Relaxed surfaces of Cs2RuIr7Te16 (Pm)

Miller indices refer to the conventional cell with roughly a = 11.9 Å, b = 4.0 Å, c = 14.5 Å, beta = 96.3°. A slab's termination, or an adsorbate's site, needn't be the most stable one. Unless it was free, the lattice is the bulk crystal's, which may come from another functional.

A (10-1) slab (4 Cs, 14 Ir, 2 Ru and 32 Te atoms), relaxed in RPBE with the first 26 atoms held:
52
Lattice="8.2223 0 0 0 17.8507 0 0 0 26.3885" pbc="T T F"
Cs 6.173 2.211 6.71
Cs 4.034 11.03 6.732
Te 4.113 7.217 7.652
Te 8.221 7.286 7.734
Te 6.166 16.189 7.665
Te 2.056 16.13 7.762
Ir 2.054 6.033 8.824
Ir 6.17 6.032 8.825
Ru 4.141 15.011 8.845
Ru 8.193 15 8.842
Te 0.01 4.299 9.248
Te 4.1 4.283 9.235
Te 6.174 13.158 9.227
Te 2.047 13.202 9.269
Te 2.056 1.318 10.57
Te 6.167 1.318 10.57
Te 0 10.264 10.579
Te 4.111 10.264 10.579
Te 2.056 6.863 11.224
Te 6.167 6.863 11.224
Te 0 15.807 11.226
Te 4.111 15.807 11.226
Ir 0 2.843 11.555
Ir 4.111 2.843 11.555
Ir 2.056 11.763 11.581
Ir 6.167 11.763 11.581
Ir 4.113 8.216 12.31
Ir 8.22 8.22 12.317
Ir 2.058 17.171 12.343
Ir 6.165 17.167 12.34
Te 2.059 4.164 12.598
Te 6.164 4.163 12.602
Te 4.115 13.093 12.621
Te 8.218 13.094 12.617
Te 2.054 9.707 13.345
Te 0.001 0.813 13.352
Te 4.111 0.824 13.367
Te 6.168 9.719 13.362
Te 4.119 6.714 14.6
Te 8.214 6.732 14.619
Te 2.065 15.678 14.639
Te 6.159 15.66 14.622
Ir 2.058 4.974 15.004
Ir 6.166 4.977 15.009
Ir 4.112 13.922 15.024
Ir 8.221 13.922 15.018
Te 4.11 3.705 16.074
Te 6.169 12.656 16.092
Te 0.003 3.766 16.155
Te 2.053 12.699 16.16
Cs 2.069 8.837 17.165
Cs 8.209 17.764 17.183

A (10-1) slab with OH added as an adsorbate (4 Cs, 1 H, 14 Ir, 1 O, 2 Ru and 32 Te atoms), relaxed in RPBE with the first 26 atoms held:
54
Lattice="8.2223 0 0 0 17.8507 0 0 0 26.3885" pbc="T T F"
Cs 6.173 2.211 6.71
Cs 4.034 11.03 6.732
Te 4.113 7.217 7.652
Te 8.221 7.286 7.734
Te 6.166 16.189 7.665
Te 2.056 16.13 7.762
Ir 2.054 6.033 8.824
Ir 6.17 6.032 8.825
Ru 4.141 15.011 8.845
Ru 8.193 15 8.842
Te 0.01 4.299 9.248
Te 4.1 4.283 9.235
Te 6.174 13.158 9.227
Te 2.047 13.202 9.269
Te 2.056 1.318 10.57
Te 6.167 1.318 10.57
Te 0 10.264 10.579
Te 4.111 10.264 10.579
Te 2.056 6.863 11.224
Te 6.167 6.863 11.224
Te 0 15.807 11.226
Te 4.111 15.807 11.226
Ir 0 2.843 11.555
Ir 4.111 2.843 11.555
Ir 2.056 11.763 11.581
Ir 6.167 11.763 11.581
Ir 4.12 8.204 12.319
Ir 8.215 8.207 12.328
Ir 2.055 17.184 12.359
Ir 6.168 17.178 12.363
Te 6.164 4.169 12.516
Te 2.058 4.18 12.644
Te 4.115 13.09 12.622
Te 8.218 13.09 12.619
Te 0.005 0.835 13.349
Te 4.108 0.859 13.362
Te 2.054 9.698 13.356
Te 6.168 9.719 13.363
Te 4.182 6.687 14.605
Te 8.182 6.693 14.62
Te 2.064 15.677 14.646
Te 6.155 15.661 14.635
Ir 6.179 4.889 14.924
Ir 4.109 13.92 15.025
Ir 8.219 13.92 15.021
Ir 2.088 4.977 15.115
Te 4.173 3.479 15.872
Te 8.19 3.525 15.944
Te 6.166 12.649 16.084
Te 2.05 12.694 16.148
O 2.125 5.892 17.068
Cs 8.173 17.624 17.248
Cs 2.14 8.711 17.311
H 1.686 5.244 17.643

A (10-1) slab with OH added as an adsorbate (4 Cs, 1 H, 14 Ir, 1 O, 2 Ru and 32 Te atoms), relaxed in RPBE with the first 26 atoms held:
54
Lattice="8.2223 0 0 0 17.8507 0 0 0 26.3885" pbc="T T F"
Cs 2.07 8.859 6.743
Cs 8.206 17.79 6.726
Te 0.003 3.79 7.71
Te 2.052 12.721 7.696
Te 4.112 3.724 7.794
Te 6.166 12.671 7.771
Ir 4.11 13.932 8.849
Ir 2.059 4.988 8.868
Ir 6.167 4.99 8.867
Ir 8.219 13.931 8.851
Te 2.063 15.681 9.248
Te 4.121 6.722 9.287
Te 8.215 6.739 9.272
Te 6.157 15.664 9.26
Te 0 0.798 10.578
Te 4.111 0.798 10.578
Te 2.056 9.693 10.587
Te 6.167 9.693 10.587
Te 2.056 4.177 11.272
Te 6.167 4.177 11.272
Te 0 13.11 11.251
Te 4.111 13.11 11.251
Ir 0 8.19 11.599
Ir 4.111 8.19 11.599
Ir 2.056 17.131 11.561
Ir 6.167 17.131 11.561
Ir 2.044 11.746 12.341
Ir 6.179 11.75 12.339
Ir 0 2.806 12.359
Ir 4.109 2.805 12.357
Te 0 15.82 12.557
Te 2.053 6.881 12.654
Te 6.17 6.879 12.652
Te 4.112 15.798 12.699
Te 2.061 1.282 13.362
Te 6.161 1.295 13.35
Te 0 10.235 13.38
Te 4.114 10.254 13.367
Te 0.013 4.303 14.65
Te 1.983 13.291 14.598
Te 6.221 13.297 14.553
Te 4.1 4.29 14.659
Ru 8.206 15.074 14.95
Ir 2.056 6.044 15.055
Ir 6.17 6.042 15.052
Ru 4.088 14.995 15.275
Te 2.008 16.466 15.81
Te 6.212 16.453 15.966
Te -0.001 7.3 16.135
Te 4.116 7.25 16.197
O 4.126 14.037 17.136
Cs 3.945 11.188 17.245
Cs 6.165 2.356 17.259
H 4.806 14.514 17.64

A (10-1) slab with O2H added as an adsorbate (4 Cs, 1 H, 14 Ir, 2 O, 2 Ru and 32 Te atoms), relaxed in RPBE with the first 26 atoms held:
55
Lattice="8.2223 0 0 0 17.8507 0 0 0 26.3885" pbc="T T F"
Cs 2.07 8.859 6.743
Cs 8.206 17.79 6.726
Te 0.003 3.79 7.71
Te 2.052 12.721 7.696
Te 4.112 3.724 7.794
Te 6.166 12.671 7.771
Ir 4.11 13.932 8.849
Ir 2.059 4.988 8.868
Ir 6.167 4.99 8.867
Ir 8.219 13.931 8.851
Te 2.063 15.681 9.248
Te 4.121 6.722 9.287
Te 8.215 6.739 9.272
Te 6.157 15.664 9.26
Te 0 0.798 10.578
Te 4.111 0.798 10.578
Te 2.056 9.693 10.587
Te 6.167 9.693 10.587
Te 2.056 4.177 11.272
Te 6.167 4.177 11.272
Te 0 13.11 11.251
Te 4.111 13.11 11.251
Ir 0 8.19 11.599
Ir 4.111 8.19 11.599
Ir 2.056 17.131 11.561
Ir 6.167 17.131 11.561
Ir 4.11 2.807 12.349
Ir 2.047 11.749 12.329
Ir 6.175 11.748 12.349
Ir 0.001 2.808 12.355
Te 0.002 15.821 12.55
Te 2.053 6.878 12.653
Te 6.17 6.877 12.651
Te 4.106 15.794 12.715
Te 2.062 1.287 13.364
Te 6.158 1.306 13.35
Te 0.002 10.233 13.379
Te 4.112 10.254 13.374
Te 6.219 13.329 14.54
Te 0.012 4.298 14.649
Te 1.972 13.281 14.572
Te 4.102 4.285 14.656
Ru 8.217 15.054 14.929
Ir 6.173 6.038 15.05
Ir 2.057 6.04 15.052
Ru 4.12 14.858 15.356
Te 1.991 16.425 15.883
Te 6.222 16.41 15.983
Te 0.002 7.297 16.132
Te 4.119 7.235 16.202
O 3.914 14.022 17.116
Cs 6.144 2.316 17.261
Cs 3.684 11.065 17.318
H 5.778 14.344 17.621
O 5.117 13.711 17.988

A (10-1) slab with O2H added as an adsorbate (4 Cs, 1 H, 14 Ir, 2 O, 2 Ru and 32 Te atoms), relaxed in RPBE with the first 26 atoms held:
55
Lattice="8.2223 0 0 0 17.8507 0 0 0 26.3885" pbc="T T F"
Cs 2.07 8.859 6.743
Cs 8.206 17.79 6.726
Te 0.003 3.79 7.71
Te 2.052 12.721 7.696
Te 4.112 3.724 7.794
Te 6.166 12.671 7.771
Ir 4.11 13.932 8.849
Ir 2.059 4.988 8.868
Ir 6.167 4.99 8.867
Ir 8.219 13.931 8.851
Te 2.063 15.681 9.248
Te 4.121 6.722 9.287
Te 8.215 6.739 9.272
Te 6.157 15.664 9.26
Te 0 0.798 10.578
Te 4.111 0.798 10.578
Te 2.056 9.693 10.587
Te 6.167 9.693 10.587
Te 2.056 4.177 11.272
Te 6.167 4.177 11.272
Te 0 13.11 11.251
Te 4.111 13.11 11.251
Ir 0 8.19 11.599
Ir 4.111 8.19 11.599
Ir 2.056 17.131 11.561
Ir 6.167 17.131 11.561
Ir 0.002 2.807 12.34
Ir 2.051 11.739 12.33
Ir 6.171 11.735 12.338
Ir 4.11 2.811 12.352
Te 2.056 6.878 12.646
Te 6.168 6.877 12.641
Te 4.109 15.826 12.578
Te 0.002 15.811 12.699
Te 2.055 1.301 13.359
Te 6.168 1.311 13.35
Te 4.112 10.236 13.383
Te 8.221 10.243 13.383
Te 2.148 13.194 14.612
Te 6.071 13.188 14.621
Te 0.015 4.268 14.66
Te 4.11 4.273 14.676
Ru 4.103 14.984 14.924
Ir 2.064 6.043 15.043
Ir 6.173 6.044 15.039
Ru 0.003 14.578 15.7
Te 2.05 16.316 15.912
Te 6.163 16.297 15.945
Te 0.005 7.273 16.121
Te 4.119 7.278 16.109
O 0.004 13.747 17.209
Cs 6.264 2.256 17.334
Cs 7.464 10.956 18.564
O 5.592 10.429 20.306
H 4.971 10.271 21.034

A (10-1) slab with O2H added as an adsorbate (4 Cs, 1 H, 14 Ir, 2 O, 2 Ru and 32 Te atoms), relaxed in RPBE with the first 26 atoms held:
55
Lattice="8.2223 0 0 0 17.8507 0 0 0 26.3885" pbc="T T F"
Cs 2.07 8.859 6.743
Cs 8.206 17.79 6.726
Te 0.003 3.79 7.71
Te 2.052 12.721 7.696
Te 4.112 3.724 7.794
Te 6.166 12.671 7.771
Ir 4.11 13.932 8.849
Ir 2.059 4.988 8.868
Ir 6.167 4.99 8.867
Ir 8.219 13.931 8.851
Te 2.063 15.681 9.248
Te 4.121 6.722 9.287
Te 8.215 6.739 9.272
Te 6.157 15.664 9.26
Te 0 0.798 10.578
Te 4.111 0.798 10.578
Te 2.056 9.693 10.587
Te 6.167 9.693 10.587
Te 2.056 4.177 11.272
Te 6.167 4.177 11.272
Te 0 13.11 11.251
Te 4.111 13.11 11.251
Ir 0 8.19 11.599
Ir 4.111 8.19 11.599
Ir 2.056 17.131 11.561
Ir 6.167 17.131 11.561
Ir 0.001 2.814 12.345
Ir 4.108 2.806 12.348
Ir 2.06 11.739 12.331
Ir 6.163 11.735 12.338
Te 2.054 6.878 12.645
Te 6.167 6.876 12.64
Te 0.003 15.823 12.578
Te 4.109 15.815 12.697
Te 2.059 1.302 13.359
Te 6.163 1.311 13.351
Te -0.001 10.234 13.382
Te 4.113 10.244 13.384
Te 1.965 13.194 14.613
Te 6.263 13.187 14.623
Te 0.001 4.274 14.667
Te 4.096 4.271 14.669
Ru 0.009 14.982 14.926
Ir 2.047 6.046 15.043
Ir 6.162 6.047 15.038
Ru 4.108 14.571 15.704
Te 2.063 16.313 15.916
Te 6.17 16.293 15.947
Te 4.106 7.269 16.129
Te 8.214 7.291 16.098
O 4.108 13.743 17.213
Cs 6.066 2.248 17.33
Cs 4.947 10.973 18.574
O 6.815 10.526 20.341
H 7.435 10.394 21.075

A (10-1) slab (4 Cs, 14 Ir, 2 Ru and 32 Te atoms), relaxed in RPBE with the first 26 atoms held:
52
Lattice="8.2223 0 0 0 17.8507 0 0 0 26.3885" pbc="T T F"
Cs 2.07 8.859 6.743
Cs 8.206 17.79 6.726
Te 0.003 3.79 7.71
Te 2.052 12.721 7.696
Te 4.112 3.724 7.794
Te 6.166 12.671 7.771
Ir 4.11 13.932 8.849
Ir 2.059 4.988 8.868
Ir 6.167 4.99 8.867
Ir 8.219 13.931 8.851
Te 2.063 15.681 9.248
Te 4.121 6.722 9.287
Te 8.215 6.739 9.272
Te 6.157 15.664 9.26
Te 0 0.798 10.578
Te 4.111 0.798 10.578
Te 2.056 9.693 10.587
Te 6.167 9.693 10.587
Te 2.056 4.177 11.272
Te 6.167 4.177 11.272
Te 0 13.11 11.251
Te 4.111 13.11 11.251
Ir 0 8.19 11.599
Ir 4.111 8.19 11.599
Ir 2.056 17.131 11.561
Ir 6.167 17.131 11.561
Ir 0.004 2.815 12.337
Ir 4.107 2.81 12.344
Ir 2.054 11.732 12.322
Ir 6.169 11.723 12.338
Te 0.005 15.819 12.642
Te 4.106 15.818 12.633
Te 2.052 6.878 12.656
Te 6.17 6.875 12.652
Te 2.056 1.305 13.374
Te 6.166 1.311 13.354
Te 0.001 10.239 13.374
Te 4.111 10.247 13.355
Te 0.012 4.298 14.636
Te 2.05 13.207 14.617
Te 4.101 4.282 14.653
Te 6.177 13.164 14.67
Ru 4.14 15.025 15.019
Ru 8.196 15.014 15.028
Ir 2.055 6.036 15.054
Ir 6.17 6.034 15.05
Te 8.221 7.295 16.134
Te 2.058 16.148 16.097
Te 4.115 7.231 16.216
Te 6.165 16.231 16.166
Cs 6.181 2.255 17.205
Cs 4.075 11.046 17.175
